Relaxed surfaces of La4Cu2Si2Ga2FBr (R3m)

Miller indices refer to the conventional cell with roughly a = 4.2 Å, c = 52.9 Å. A slab's termination, or an adsorbate's site, needn't be the most stable one. Unless it was free, the lattice is the bulk crystal's, which may come from another functional.

A (0001) slab (1 Br, 2 Cu, 1 F, 2 Ga, 4 La and 2 Si atoms), relaxed in r2SCAN+rVV10 with the first 4 atoms held:
12
Lattice="4.2041 0 0 -2.102 3.6408 0 0 0 31.1246" pbc="T T F"
La 0 2.427 13.917
Ga 0 0 15.968
Ga 2.102 1.214 16.346
La 0 2.427 18.434
Br 0 0 7.932
La 0 2.427 9.835
Si 2.102 1.214 11.726
Cu 0 0 11.888
Cu 2.102 1.214 20.398
Si 0 0 20.613
La 0 2.427 22.5
F 2.102 1.214 23.488

A (10-17) slab (4 Br, 8 Cu, 4 F, 8 Ga, 16 La and 8 Si atoms), relaxed in r2SCAN+rVV10 with the first 18 atoms held:
48
Lattice="4.2041 0 0 -2.102 19.8491 0 0 0 28.6468" pbc="T T F"
Si 0 2.985 12.238
La 2.102 5.298 12.486
Cu 0 13.373 12.69
La 2.102 15.789 12.889
Ga 0 18.505 12.946
F 0 6.502 13.258
La 2.102 1.581 14.246
Ga 2.102 18.682 14.204
Br 0 9.76 14.401
Cu 0 3.878 14.501
La 2.102 12.11 14.631
Si 0 14.314 14.93
Si 2.102 4.543 15.529
La 0 6.856 15.776
Cu 2.102 14.931 15.98
Ga 0 0.214 16.236
La 0 17.347 16.179
F 2.102 8.061 16.548
Br 0 6.737 7.657
Cu 0 1.242 8.147
La 2.102 9.037 8.087
Si 0 11.035 8.496
Si 2.102 1.635 8.978
La 0 3.945 9.317
Cu 2.102 11.701 9.449
La 0 14.114 9.489
Ga 2.102 16.364 9.75
F 2.102 5.137 10.026
Ga 0 17.105 10.832
La 2.102 19.766 10.817
Br 2.102 8.224 11.068
Cu 2.102 2.32 11.234
La 0 10.57 11.422
Si 2.102 12.82 11.621
Ga 2.102 0.38 17.522
La 0 3.082 17.522
Br 2.102 11.385 17.744
Cu 2.102 5.376 17.79
La 0 13.766 17.939
Si 2.102 15.909 18.271
Si 0 6.013 18.838
La 2.102 8.361 18.919
Cu 0 16.712 18.882
F 0 9.352 19.455
La 2.102 18.931 19.472
Ga 2.102 1.676 19.635
Ga 0 2.389 20.727
La 2.102 4.577 20.754

A (11-20) slab (5 Br, 10 Cu, 5 F, 10 Ga, 20 La and 10 Si atoms), relaxed in r2SCAN+rVV10:
60
Lattice="7.2817 0 0 2.4272 17.9393 0 0 0 24.0482" pbc="T T F"
Br 7.293 7.396 7.684
Ga 7.266 15.236 7.659
Ga 4.862 15.915 7.674
La 2.387 9.532 7.841
La 2.605 13.499 7.767
La 9.61 17.891 7.773
Si 5.006 2.194 7.876
Si 4.758 11.162 7.858
Cu 2.692 1.913 8.08
La 7.294 4.175 8.112
Cu 7.075 11.613 8.06
F 2.164 4.998 8.354
Br 3.593 7.46 9.829
La 6.081 9.361 9.844
Ga 8.476 15.784 9.825
Si 1.188 2.025 9.924
La 3.675 4.132 9.934
Si 8.53 11.302 9.927
Ga 3.664 15.545 9.853
La 6.108 17.876 9.894
Cu 6.091 1.895 9.973
F 6.097 4.972 10.009
Cu 3.634 11.378 9.963
La 6.037 13.474 9.987
Cu 2.463 1.883 12.024
Si 4.874 2.068 12.024
La 7.335 4.048 12.024
F 2.428 4.862 12.024
Br 7.285 7.342 12.024
La 2.417 9.381 12.024
Si 4.859 11.212 12.024
Cu 7.278 11.363 12.024
La 2.434 13.468 12.024
Ga 7.311 15.504 12.024
Ga 4.852 15.864 12.024
La 2.417 17.858 12.024
F 6.097 4.972 14.039
Cu 6.091 1.895 14.076
Si 1.188 2.025 14.124
La 3.675 4.132 14.115
Si 8.53 11.302 14.121
Cu 3.634 11.378 14.085
La 6.037 13.474 14.061
Br 3.593 7.46 14.219
La 6.081 9.361 14.204
Ga 3.664 15.545 14.196
Ga 8.476 15.784 14.223
La 6.108 17.876 14.154
F 2.164 4.998 15.695
La 7.294 4.175 15.936
Cu 2.692 1.913 15.968
Cu 7.075 11.613 15.989
Si 5.006 2.194 16.172
La 2.387 9.532 16.208
Si 4.758 11.162 16.19
La 2.605 13.499 16.281
La 9.61 17.891 16.275
Br 7.293 7.396 16.365
Ga 7.266 15.236 16.389
Ga 4.862 15.915 16.374

A (1 0 -1 10) slab (4 Br, 8 Cu, 4 F, 8 Ga, 16 La and 8 Si atoms), relaxed in r2SCAN+rVV10 with the first 18 atoms held:
48
Lattice="4.2041 0 0 0 21.6588 0 0 0 27.2367" pbc="T T F"
La 2.102 7.738 11.61
Cu 0 5.319 11.78
Cu 2.102 15.828 11.997
La 0 13.519 12.094
Ga 2.102 10.797 12.47
La 2.102 18.966 12.805
Si 0 16.642 12.912
F 0 20.274 13.386
La 2.102 4.366 13.891
Si 0 6.59 13.851
Br 0 2.008 14.02
Ga 2.102 12.47 14.269
La 0 9.778 14.625
Cu 2.102 7.36 14.796
Cu 0 17.868 15.013
La 2.102 15.559 15.109
Ga 0 12.837 15.486
La 0 21.006 15.821
La 2.102 0.333 7.902
Br 0 19.631 7.882
Si 0 2.377 8
Ga 2.102 7.901 8.41
La 0 5.581 8.531
Cu 2.102 3.179 8.837
La 2.102 11.449 9.149
Ga 0 8.852 9.274
Cu 0 13.906 9.28
Si 2.102 14.646 9.848
La 0 17.025 9.873
F 2.102 18.291 10.386
Si 2.102 4.62 10.802
La 0 2.346 10.966
Br 2.102 21.614 10.958
Ga 0 10.416 11.226
Si 2.102 18.61 15.938
F 2.102 0.723 16.348
La 0 6.484 16.919
Si 2.102 8.673 16.895
Br 2.102 4.125 17.077
Cu 0 9.538 17.396
Ga 0 14.4 17.435
La 2.102 11.852 17.616
Cu 2.102 19.894 17.981
La 0 17.638 18.217
Ga 2.102 15.308 18.321
La 2.102 1.235 18.724
Si 0 20.648 18.782
F 0 2.34 19.13

A (10-14) slab (3 Br, 6 Cu, 3 F, 6 Ga, 12 La and 6 Si atoms), relaxed in r2SCAN+rVV10 with the first 14 atoms held:
36
Lattice="4.2041 0 0 0 18.5845 0 0 0 26.0823" pbc="T T F"
Cu 2.102 10.004 11.233
Cu 2.102 0.338 11.334
La 0 12.346 11.857
Br 2.102 6.144 12.278
Ga 2.102 15.009 12.393
Si 0 0.81 12.464
La 0 8.416 12.92
La 2.102 3.043 13.117
Si 2.102 10.533 13.605
Ga 0 14.961 13.664
F 0 4.092 14.09
La 2.102 17.658 14.191
Cu 0 10.955 14.748
Cu 0 1.289 14.849
Cu 0 18.405 8.126
La 2.102 11.442 8.42
Br 0 5.34 8.669
Ga 0 13.533 8.864
Si 2.102 0.078 8.997
La 2.102 7.49 9.54
La 0 2.278 9.758
Si 0 9.594 10.069
Ga 2.102 14.01 10.11
La 0 16.655 10.545
F 2.102 3.331 10.672
La 2.102 13.373 15.445
Br 0 7.09 15.816
Si 2.102 1.693 16.014
Ga 0 15.974 15.951
La 2.102 9.374 16.411
La 0 3.981 16.495
Si 0 11.432 17.089
F 2.102 4.86 17.21
Ga 2.102 16.422 17.211
La 0 18.549 17.661
Cu 2.102 11.796 17.937

A (11-26) slab (5 Br, 10 Cu, 5 F, 10 Ga, 20 La and 10 Si atoms), relaxed in r2SCAN+rVV10 with the first 25 atoms held:
60
Lattice="7.2817 0 0 2.4272 18.4253 0 0 0 27.3595" pbc="T T F"
Ga 3.641 14.61 11.726
Ga 8.495 14.978 11.812
Br 7.282 6.197 11.913
La 6.068 17.011 12.288
La 2.427 8.169 12.375
Cu 6.068 0.501 12.737
Si 1.214 0.657 12.774
Si 4.854 9.985 12.801
Cu 7.282 10.09 12.825
La 3.641 2.59 13.227
La 2.427 12.133 13.304
F 6.068 3.328 13.4
Ga 7.282 14.131 13.772
Ga 4.854 14.499 13.859
Br 3.641 5.718 13.96
La 2.427 16.531 14.335
La 6.068 7.69 14.422
Cu 2.427 0.021 14.784
Si 4.854 0.178 14.82
Si 8.495 9.505 14.847
Cu 3.641 9.61 14.872
La 7.282 2.11 15.273
F 2.427 2.848 15.446
La 6.068 11.654 15.351
Ga 3.641 13.651 15.819
Br 7.473 7.33 7.863
La 2.423 9.297 8.339
Si 4.772 10.951 8.755
Cu 7.092 11.298 9.043
La 2.592 13.2 9.192
Ga 7.284 14.961 9.564
Ga 4.867 15.543 9.716
Br 3.584 6.873 9.793
La 6.078 8.67 10.201
La 2.314 17.45 10.204
Si 4.986 1.152 10.736
Si 8.538 10.541 10.781
Cu 3.641 10.639 10.84
Cu 2.677 0.871 10.899
La 6.047 12.648 11.333
La 7.294 3.034 11.385
F 2.137 3.811 11.866
Br 7.39 5.253 15.954
Ga 8.469 13.941 15.953
La 2.4 7.314 16.434
La 6.089 15.971 16.372
Cu 7.071 9.344 16.748
Cu 8.484 17.899 16.77
Si 3.597 17.989 16.82
Si 4.756 8.917 16.861
La 3.652 1.635 17.283
La 2.584 11.213 17.441
F 6.059 2.489 17.494
Ga 7.277 12.964 17.977
Ga 4.843 13.542 18.049
La 2.297 15.465 18.446
F 1.844 2.576 18.548
Cu 5.069 17.543 18.615
Si 7.367 17.742 18.896
La 7.315 1.119 19.034

A (11-26) slab (8 Br, 16 Cu, 8 F, 16 Ga, 32 La and 16 Si atoms), relaxed in r2SCAN+rVV10 with the first 25 atoms held:
96
Lattice="7.2817 0 0 2.4272 18.4253 0 0 0 33.4993" pbc="T T F"
Cu 2.427 0.021 14.784
Si 4.854 0.178 14.82
Si 8.495 9.505 14.847
Cu 3.641 9.61 14.872
La 7.282 2.11 15.273
F 2.427 2.848 15.446
La 6.068 11.654 15.351
Ga 3.641 13.651 15.819
Ga 8.495 14.019 15.905
Br 7.282 5.238 16.006
La 6.068 16.052 16.382
La 2.427 7.21 16.468
Cu 8.495 17.967 16.83
Si 4.854 9.025 16.894
Cu 7.282 9.131 16.919
Si 3.641 18.124 16.867
La 3.641 1.631 17.32
La 2.427 11.174 17.397
F 6.068 2.369 17.493
Ga 7.282 13.171 17.866
Ga 4.854 13.54 17.952
Br 3.641 4.759 18.053
La 2.427 15.572 18.428
La 6.068 6.73 18.515
Cu 4.854 17.487 18.877
Br 7.424 7.436 7.761
La 2.392 9.357 8.293
Si 4.728 11.017 8.736
Cu 7.044 11.394 9.021
La 2.569 13.275 9.159
Ga 7.245 14.986 9.478
Ga 4.819 15.555 9.618
Br 3.546 6.917 9.718
La 6.045 8.735 10.133
La 9.537 17.443 10.174
Si 8.508 10.598 10.731
Si 4.905 1.237 10.826
Cu 3.615 10.668 10.822
Cu 2.607 1.025 10.98
La 6.019 12.679 11.336
La 7.183 3.028 11.502
Ga 3.638 14.709 11.692
Ga 8.45 14.943 11.731
Br 7.199 6.263 11.778
La 2.402 8.232 12.309
La 6.075 16.979 12.254
Si 1.131 0.434 12.691
Cu 6.048 0.447 12.784
Si 4.847 10.001 12.786
Cu 7.266 10.151 12.801
F 1.38 3.639 13.176
La 3.593 2.625 13.333
La 2.419 12.173 13.276
F 5.937 3.4 13.537
Ga 7.281 14.15 13.782
Br 3.644 5.819 13.884
Ga 4.843 14.512 13.863
La 2.412 16.496 14.308
La 6.075 7.707 14.383
Si 1.216 8.538 18.938
Si 7.273 17.652 18.926
Cu 3.632 8.672 18.98
La 7.278 1.153 19.346
F 2.414 1.923 19.542
La 6.066 10.707 19.478
Ga 3.646 12.701 19.911
Ga 8.494 13.067 19.994
Br 7.214 4.318 20.266
La 6.057 15.04 20.471
La 2.416 6.222 20.645
Cu 8.506 16.963 20.913
Si 3.649 17.165 20.929
Si 4.877 8.135 20.999
Cu 7.265 8.221 20.974
La 3.669 0.743 21.345
F 6.084 1.435 21.549
La 2.391 10.274 21.452
Ga 7.3 12.281 22.029
Ga 4.826 12.494 22.093
Br 3.766 3.841 22.169
La 2.458 14.548 22.518
La 6.011 5.97 22.631
Cu 3.417 7.993 22.878
Cu 4.858 16.493 22.876
Si 7.245 16.559 22.938
Si 1.105 7.558 22.987
La 7.306 0.218 23.381
F 2.419 1.084 23.591
La 6.228 9.836 23.619
Ga 3.639 11.539 24.144
Ga 8.482 12.112 24.259
F 5.489 1.176 24.621
La 5.925 14.043 24.576
Cu 8.718 16.151 24.74
Si 3.737 16.335 25.004
La 6.108 18.153 25.123

A (21-31) slab (8 Br, 16 Cu, 8 F, 16 Ga, 32 La and 16 Si atoms), relaxed in r2SCAN+rVV10 with the first 40 atoms held:
96
Lattice="11.123 0 0 2.3835 17.9451 0 0 0 27.7315" pbc="T T F"
Cu 10.328 11.45 11.658
La 10.328 4.242 11.842
Br 10.328 7.454 11.76
La 10.328 0.131 11.947
La 12.712 13.56 12.062
La 1.589 9.49 12.167
F 1.589 5.012 12.281
Cu 1.589 2.109 12.355
Ga 3.972 16.001 12.459
Si 3.972 11.366 12.577
Si 3.972 2.281 12.81
Ga 6.356 15.634 12.927
Cu 6.356 11.486 13.033
Br 6.356 7.489 13.135
La 6.356 4.277 13.218
La 6.356 0.166 13.323
La 8.739 13.595 13.438
La 8.739 9.525 13.542
Cu 8.739 2.144 13.731
F 8.739 5.047 13.657
Ga 11.123 16.036 13.835
Si 11.123 11.401 13.953
Si 11.123 2.317 14.185
Ga 2.383 15.669 14.303
Cu 2.383 11.521 14.409
Br 2.383 7.524 14.511
La 2.383 4.312 14.593
La 2.383 0.201 14.698
La 4.767 13.63 14.814
La 4.767 9.56 14.918
F 4.767 5.082 15.032
Cu 4.767 2.179 15.107
Ga 7.15 16.071 15.21
Si 7.15 11.436 15.329
Si 7.15 2.352 15.561
Ga 9.534 15.705 15.678
Cu 9.534 11.556 15.785
Br 9.534 7.559 15.887
La 9.534 4.348 15.969
La 9.534 0.236 16.074
La 0.148 0.028 7.995
Ga 4.961 16.008 8.435
Cu 2.614 2.061 8.601
Ga 7.271 15.291 8.643
Si 4.892 2.363 8.766
Br 7.098 7.575 8.831
La 6.983 0.065 9.108
La 7.146 4.237 9.346
La 9.715 13.568 9.359
Ga 11.813 16.13 9.496
La 9.522 9.452 9.551
Cu 9.56 1.829 9.764
Si 11.805 11.205 9.811
Si 0.785 2.177 10.034
F 9.176 5.15 9.993
Ga 3.116 15.687 10.094
Br 3.235 7.425 10.42
Cu 2.917 11.445 10.454
La 3.248 0.109 10.622
La 3.245 4.244 10.588
La 5.539 13.56 10.721
La 5.568 9.447 10.829
Cu 5.567 2.063 11.032
F 5.641 5.109 10.991
Ga 7.933 15.889 11.012
Si 7.93 11.342 11.163
Si 7.905 2.208 11.453
Ga 10.363 15.657 11.495
La 11.949 13.706 16.104
F 0.863 5.165 16.375
La 11.94 9.554 16.358
Cu 0.84 2.15 16.456
Ga 3.167 15.83 16.636
Si 3.198 11.544 16.687
Si 3.227 2.37 16.858
F 7.605 5.393 16.973
Cu 5.56 11.686 17.103
La 5.515 4.445 17.245
Ga 5.611 15.757 17.199
La 5.538 0.247 17.417
Br 5.389 7.768 17.452
La 7.956 13.776 17.6
Cu 8.179 2.226 17.664
La 7.884 9.661 17.673
Si 10.317 11.437 18.029
Ga 10.411 15.964 18.103
Si 10.384 2.5 18.192
La 1.703 4.294 18.441
Cu 12.622 11.903 18.355
Br 1.686 7.603 18.692
F 3.944 5.01 18.889
La 3.93 13.807 18.852
La 3.853 9.925 19.045
Ga 10.987 13.647 19.059
Si 6.231 11.611 19.386
Cu 8.578 11.835 19.553

A (11-23) slab (5 Br, 10 Cu, 5 F, 10 Ga, 20 La and 10 Si atoms), relaxed in r2SCAN+rVV10 with the first 22 atoms held:
60
Lattice="7.2817 0 0 -1.2136 18.062 0 0 0 25.7931" pbc="T T F"
La 6.068 17.598 11.143
Cu 2.427 1.489 11.372
Si 4.854 1.649 11.391
La 0 3.62 11.622
F 2.427 4.373 11.71
Br 0 6.811 11.996
La 2.427 8.823 12.231
Si 4.854 10.675 12.448
Cu 0 10.782 12.461
La 2.427 12.866 12.705
Ga 0 14.904 12.944
Ga 4.854 15.28 12.988
La 2.427 17.353 13.231
Cu 6.068 1.245 13.46
Si 1.214 1.405 13.478
La 3.641 3.376 13.709
F 6.068 4.129 13.798
Br 3.641 6.567 14.083
La 6.068 8.578 14.319
Si 1.214 10.43 14.536
Cu 3.641 10.538 14.549
La 6.068 12.622 14.793
Br 0.19 7.474 7.812
La 2.362 9.558 8.056
Si 4.77 11.157 8.323
La 2.598 13.469 8.498
Cu -0.195 11.567 8.571
Ga -0.03 15.193 8.602
Ga 4.857 15.88 8.707
La 2.312 17.811 9.019
Si 1.332 1.918 9.307
Cu 6.306 1.662 9.498
La 3.636 3.853 9.741
Br 3.514 7.191 9.722
La 6.081 9.055 10.014
F 5.678 4.76 10.273
Si 1.24 10.998 10.388
Cu 3.629 11.069 10.421
La 6.021 13.156 10.696
Ga 3.642 15.243 10.816
Ga 1.171 15.499 10.821
Ga 3.667 14.703 15.096
Ga 1.197 14.955 15.131
La 6.09 17.038 15.318
Cu 2.408 0.932 15.493
Si 4.808 1.005 15.52
La 0.015 3.246 15.78
F 2.51 3.949 15.877
Br 0.228 6.408 16.135
La 2.436 8.484 16.386
Cu -0.178 10.51 16.448
Si 4.792 10.117 16.599
La 2.595 12.428 16.935
F 5.403 4.136 16.954
Ga 0.012 14.222 17.258
Ga 4.866 14.807 17.306
Cu 6.263 0.787 17.354
La 2.291 16.76 17.44
Si 1.267 0.994 17.613
La 3.67 2.746 17.599

A (1 2 -3 11) slab (8 Br, 16 Cu, 8 F, 16 Ga, 32 La and 16 Si atoms), relaxed in r2SCAN+rVV10 with the first 44 atoms held:
96
Lattice="11.123 0 0 -3.9725 18.6354 0 0 0 28.664" pbc="T T F"
Cu 8.739 0.303 12.11
La 6.356 2.493 12.249
Ga 0.794 14.663 12.336
Si 7.945 9.827 12.406
La -1.589 16.797 12.46
Si 0 0.334 12.595
La 5.561 12.075 12.562
Ga 3.178 14.174 12.676
La 1.589 7.784 12.784
F 8.739 3.098 12.896
Cu -0.794 9.807 12.877
Br 6.356 5.586 13.119
Cu 0.794 18.566 13.434
La 2.383 2.12 13.574
Si 3.972 9.454 13.731
Ga 7.945 14.29 13.661
La 5.561 16.424 13.785
La 1.589 11.703 13.886
Si 3.178 18.597 13.919
Ga -0.794 13.802 14
La 8.739 7.411 14.109
F 4.767 2.726 14.22
Cu 6.356 9.434 14.201
Br 2.383 5.213 14.444
Cu -3.178 18.193 14.759
La 9.534 1.748 14.898
Ga 3.972 13.918 14.986
Si 0 9.082 15.055
La 1.589 16.052 15.11
La -2.383 11.33 15.211
Si -0.794 18.224 15.244
Ga 6.356 13.429 15.325
La 4.767 7.038 15.433
F 0.794 2.353 15.545
Cu 2.383 9.062 15.526
Br 9.534 4.84 15.768
Cu 3.972 17.821 16.084
La 5.561 1.375 16.223
Ga 0 13.545 16.311
Si 7.15 8.709 16.38
La -2.383 15.679 16.434
La 4.767 10.958 16.536
Ga 2.383 13.057 16.65
Si 6.356 17.851 16.569
Br -0.162 8.137 7.496
La 2.245 9.353 8.822
Br 7.28 6.654 9.395
La 3.046 13.247 9.736
Si 4.684 10.619 9.784
Cu 0.572 12.062 9.819
Ga 0.233 14.575 9.808
Ga -2.144 15.418 9.764
La 6.353 17.608 9.81
Si 8.15 1.023 10.001
La -1.663 8.604 10.047
Br 2.968 6.701 10.17
Cu 6.906 10.547 10.414
La 2.257 17.332 10.886
Cu 1.737 0.566 11.025
Ga 4.702 15.383 11.008
La 10.285 2.847 11.12
Si 0.738 10.193 11.164
Si 4.006 0.749 11.338
La 5.48 8.125 11.324
La -1.761 12.487 11.346
Ga 7.082 14.7 11.285
Cu 3.131 10.299 11.609
Br -0.857 6.089 11.66
F 1.13 3.518 12.11
Cu -1.611 8.818 16.782
La 0.795 6.805 16.91
F 7.991 2.055 16.95
Br 5.658 4.469 17.079
Cu 0.015 17.358 17.345
La 1.621 1.077 17.536
Si 3.178 8.35 17.643
Ga 7.214 12.97 17.669
La 4.962 15.229 17.664
Si 2.412 17.435 17.806
Cu 5.46 8.499 17.988
Ga -1.503 12.393 18.029
La 7.931 6.406 18.062
La 0.964 10.52 18.142
F 4.026 1.703 18.277
F -0.374 2.024 18.554
Cu 7.422 17.256 18.574
La 8.788 0.724 18.723
Si -1.019 8.072 18.935
La 7.947 10.183 19.164
Ga 5.324 12.265 19.236
Ga 2.963 13.184 19.195
La 0.242 14.677 19.159
Si -1.514 17.252 19.243
Cu 2.777 15.726 19.325
La 4.908 0.157 19.883
F 7.026 1.267 20.211

A (2 1 -3 10) slab (8 Br, 16 Cu, 8 F, 16 Ga, 32 La and 16 Si atoms), relaxed in r2SCAN+rVV10 with the first 37 atoms held:
96
Lattice="11.123 0 0 1.589 18.5164 0 0 0 26.0999" pbc="T T F"
La 2.383 17.518 11.043
Ga 11.123 15.016 11.209
Si 5.561 1.291 11.404
La 7.945 3.327 11.357
F 10.328 4.175 11.614
La 6.356 8.856 11.837
Si 8.739 10.776 11.82
Br 3.972 6.781 11.894
Ga 4.767 15.609 12.004
Cu 11.123 10.995 12.237
La 2.383 13.142 12.162
Cu 10.328 1.362 12.333
La 9.534 17.859 12.376
Ga 7.15 15.356 12.542
Si 1.589 1.631 12.738
La 3.972 3.668 12.69
F 6.356 4.516 12.947
Br 11.123 7.121 13.228
La 2.383 9.197 13.17
Si 4.767 11.117 13.153
Ga 11.917 15.95 13.338
La 9.534 13.483 13.495
Cu 7.15 11.336 13.571
Cu 6.356 1.703 13.666
La 5.561 18.2 13.709
Ga 3.178 15.697 13.876
La 11.123 4.009 14.024
Si 8.739 1.972 14.071
F 2.383 4.857 14.28
La 9.534 9.538 14.504
Si 11.917 11.458 14.486
Br 7.15 7.462 14.561
Ga 7.945 16.291 14.671
La 5.561 13.823 14.828
Cu 3.178 11.677 14.904
La 11.123 0.024 15.042
Cu 2.383 2.044 15
Br 4.772 5.958 7.649
La 7.098 8.131 7.802
Si 9.483 9.708 7.927
Ga 5.753 14.105 8.182
Ga 8.051 14.883 8.226
La 3.227 12.142 8.276
Cu 11.707 10.062 8.467
La 10.46 16.785 8.498
Cu 0.22 0.56 8.649
Si 2.494 0.821 8.769
La 4.759 2.791 8.908
Br 0.862 6.085 9.248
La 3.188 8.165 9.204
Si 5.487 10.04 9.236
Ga 1.496 14.519 9.249
F 6.795 3.791 9.347
La 10.17 12.492 9.369
Cu 7.88 10.316 9.609
La 6.21 17.199 9.587
Cu 7.205 0.611 9.848
Ga 3.929 14.701 9.835
Si 9.522 0.882 10.047
La 0.868 3.056 10.152
F 3.263 3.984 10.346
Br 7.896 6.531 10.362
La 10.329 8.445 10.489
Si 1.629 10.485 10.5
Ga 8.695 15.232 10.632
Cu 3.968 10.657 10.938
La 6.382 12.778 10.87
Cu 3.189 1.026 11.057
Ga 10.365 16.077 15.238
La 7.157 4.424 15.261
F 4.974 5.388 15.351
Si 4.719 2.066 15.452
F 9.572 5.259 15.525
La 5.544 9.897 15.848
Si 8.001 11.885 15.821
Br 3.051 7.978 16.032
Cu 10.319 12.185 16.08
Ga 4.059 16.591 16.053
Cu 9.565 2.386 16.31
La 1.715 14.173 16.269
La 7.27 0.351 16.549
La 3.105 4.689 16.567
Si 0.829 2.654 16.663
Ga 6.467 16.679 16.674
Br 10.361 8.125 17.247
La 1.432 10.423 17.173
Si 3.866 11.991 17.168
Cu 6.167 12.354 17.228
Cu 5.757 2.758 17.401
La 8.734 14.499 17.399
Ga 11.054 16.524 17.611
La 3.155 0.674 17.664
Ga 2.246 17.2 17.703
La 10.435 4.9 17.75
Si 7.926 3.17 17.917
F 1.558 5.675 18.038

A (12-38) slab (8 Br, 16 Cu, 8 F, 16 Ga, 32 La and 16 Si atoms), relaxed in r2SCAN+rVV10 with the first 41 atoms held:
96
Lattice="11.123 0 0 3.178 18.3108 0 0 0 27.7312" pbc="T T F"
Si 3.972 1.098 11.722
La 9.534 17.232 11.745
F 1.589 3.877 11.822
Ga 11.917 15.095 11.776
Br 10.328 6.374 11.865
Ga 3.178 14.633 12.149
Si 7.945 10.277 12.195
La 5.561 12.531 12.188
Cu 8.739 0.756 12.588
La 6.356 2.951 12.569
La 1.589 8.266 12.72
Cu 10.328 10.291 12.666
Si 11.123 0.822 13.07
Ga 7.945 14.819 13.124
La 5.561 16.957 13.093
F 8.739 3.601 13.17
Br 6.356 6.098 13.213
Si 3.972 10.001 13.543
La 12.712 12.255 13.536
Ga 10.328 14.357 13.498
Cu 4.767 0.481 13.936
La 2.383 2.675 13.917
Cu 6.356 10.015 14.014
La 8.739 7.991 14.068
Si 7.15 0.547 14.418
La 12.712 16.681 14.441
F 4.767 3.326 14.518
Ga 3.972 14.544 14.472
Br 2.383 5.822 14.561
Ga 6.356 14.081 14.846
Si 11.123 9.725 14.891
La 8.739 11.979 14.884
Cu 0.794 0.205 15.285
La 9.534 2.399 15.265
La 4.767 7.715 15.416
Cu 2.383 9.739 15.362
Si 3.178 0.271 15.766
Ga 11.123 14.268 15.82
La 8.739 16.405 15.789
F 0.794 3.05 15.867
Br 9.534 5.547 15.909
Br 10.982 8.081 7.506
La 2.199 9.595 8.625
La 6.386 17.83 9.043
Si 1.025 1.53 9.141
Ga 11.39 14.802 9.247
Ga 9.005 15.61 9.168
La 3.085 13.491 9.284
Br 7.297 6.829 9.455
Si 4.675 10.829 9.527
Cu 11.743 12.3 9.46
La 9.489 8.782 10.013
Cu 5.688 1.228 10.135
La 3.11 3.486 10.084
Br 2.925 6.895 10.108
La 13.367 17.615 10.117
Cu 6.889 10.802 10.168
Si 7.952 1.387 10.425
Ga 4.715 15.729 10.406
Ga 7.093 15.023 10.718
Si 11.853 10.529 10.938
La 9.382 12.825 10.942
La 10.317 3.094 11.23
F 4.958 4.298 11.17
La 5.477 8.449 11.246
Cu 1.607 0.892 11.321
Cu 3.125 10.643 11.355
La 4.714 11.707 16.118
Si 7.208 9.531 16.207
Ga 13.526 13.863 16.327
La 5.576 2.3 16.624
Cu 9.548 9.628 16.647
Cu 11.125 18.159 16.576
La 11.928 7.613 16.924
Si 13.519 18.233 17.025
La 4.964 16.037 17.059
Ga 7.198 13.771 17.208
F 8.103 2.85 17.308
Br 5.794 5.372 17.263
Si 3.2 9.196 17.514
F 3.492 3.144 17.57
Ga 9.619 13.256 17.616
La 1.592 1.881 17.813
Cu 5.485 9.445 17.811
Cu 7.417 18.136 17.798
La 12.113 11.409 17.912
La 7.968 7.365 18.079
Si 9.595 18.185 18.467
La 11.375 15.62 18.571
Cu 13.917 16.678 18.698
Ga 5.278 13.143 18.784
Ga 2.962 14.137 18.841
Si 10.149 9.074 18.855
La 7.942 11.156 18.917
La 8.878 1.413 19.025
F 10.966 2.587 19.239

A (21-34) slab (8 Br, 16 Cu, 8 F, 16 Ga, 32 La and 16 Si atoms), relaxed in r2SCAN+rVV10 with the first 38 atoms held:
96
Lattice="11.123 0 0 -1.589 18.0329 0 0 0 27.0514" pbc="T T F"
La 1.589 9.794 11.432
La 10.328 4.536 11.508
Si 3.972 11.696 11.698
Ga 6.356 15.978 11.721
La 10.328 0.445 11.927
F 1.589 5.337 11.888
Cu 6.356 11.85 12.144
Cu 1.589 2.448 12.183
La 8.739 13.984 12.387
Si 3.972 2.655 12.623
Br 6.356 7.872 12.551
Ga 0 16.448 12.596
La 8.739 9.934 12.801
La 6.356 4.676 12.877
Si 0 11.836 13.067
Ga 2.383 16.118 13.09
La 6.356 0.585 13.296
F 8.739 5.477 13.257
Cu 2.383 11.99 13.513
Cu 8.739 2.588 13.552
La 4.767 14.124 13.756
Br 2.383 8.012 13.92
Si 0 2.795 13.992
Ga 7.15 16.588 13.965
La 2.383 4.816 14.246
La 4.767 10.074 14.17
Si 7.15 11.976 14.436
Ga 9.534 16.258 14.459
F 4.767 5.617 14.626
La 2.383 0.725 14.665
Cu 4.767 2.728 14.921
Cu 9.534 12.13 14.882
La 0.794 14.264 15.124
Br 9.534 8.152 15.288
Ga 3.178 16.728 15.334
Si 7.15 2.935 15.361
La 0.794 10.214 15.539
La 9.534 4.956 15.615
La 0.101 0.047 7.995
Br 7.118 7.659 8.242
Cu 2.61 2.104 8.439
Ga 0.936 16.177 8.512
Si 4.894 2.401 8.585
La 9.504 9.749 8.716
Ga 3.217 15.289 8.871
La 7.14 4.348 9.02
La 6.981 0.162 9.117
Si 0.697 11.344 9.076
Cu 9.555 1.992 9.623
F 9.164 5.291 9.603
Cu 2.906 11.885 9.623
La 5.711 13.752 9.701
Ga 7.814 16.316 9.666
Br 3.215 7.589 9.838
Si 0.78 2.352 9.86
La 5.539 9.628 10.094
La 3.232 4.428 10.257
Ga -0.874 16.068 10.271
Si 7.868 11.439 10.389
La 3.237 0.307 10.592
F 5.632 5.332 10.589
Cu -0.888 11.688 10.816
Cu 5.563 2.297 10.872
Br 10.3 7.842 11.043
La 1.405 13.886 11.011
Ga 3.951 16.239 11.14
Si 7.901 2.481 11.279
Si 3.183 12.135 15.757
F 0.86 5.821 15.938
Ga 5.578 16.472 15.892
La 9.655 0.817 16.167
Cu 5.525 12.292 16.193
Cu 0.839 2.846 16.274
La 7.889 14.388 16.322
Si 3.216 3.079 16.646
F 7.635 6.065 16.603
Br 5.43 8.485 16.804
Ga -0.751 16.638 16.811
La 5.525 5.171 16.871
La 7.945 10.42 16.987
Si -0.757 12.306 17.195
La 5.464 0.988 17.382
Ga 1.692 16.453 17.362
Cu 8.195 2.903 17.46
Cu 1.593 12.67 17.472
Si 10.387 3.336 17.992
Br 1.648 8.427 18.043
La 4.129 14.621 17.963
La 1.701 5.138 18.072
Ga 6.246 17.198 18.242
La 3.802 10.759 18.281
F 3.95 5.87 18.462
Si 6.228 12.32 18.476
Cu 8.509 12.926 18.578
Ga 8.524 16.228 18.584
La 0.012 14.61 19.071
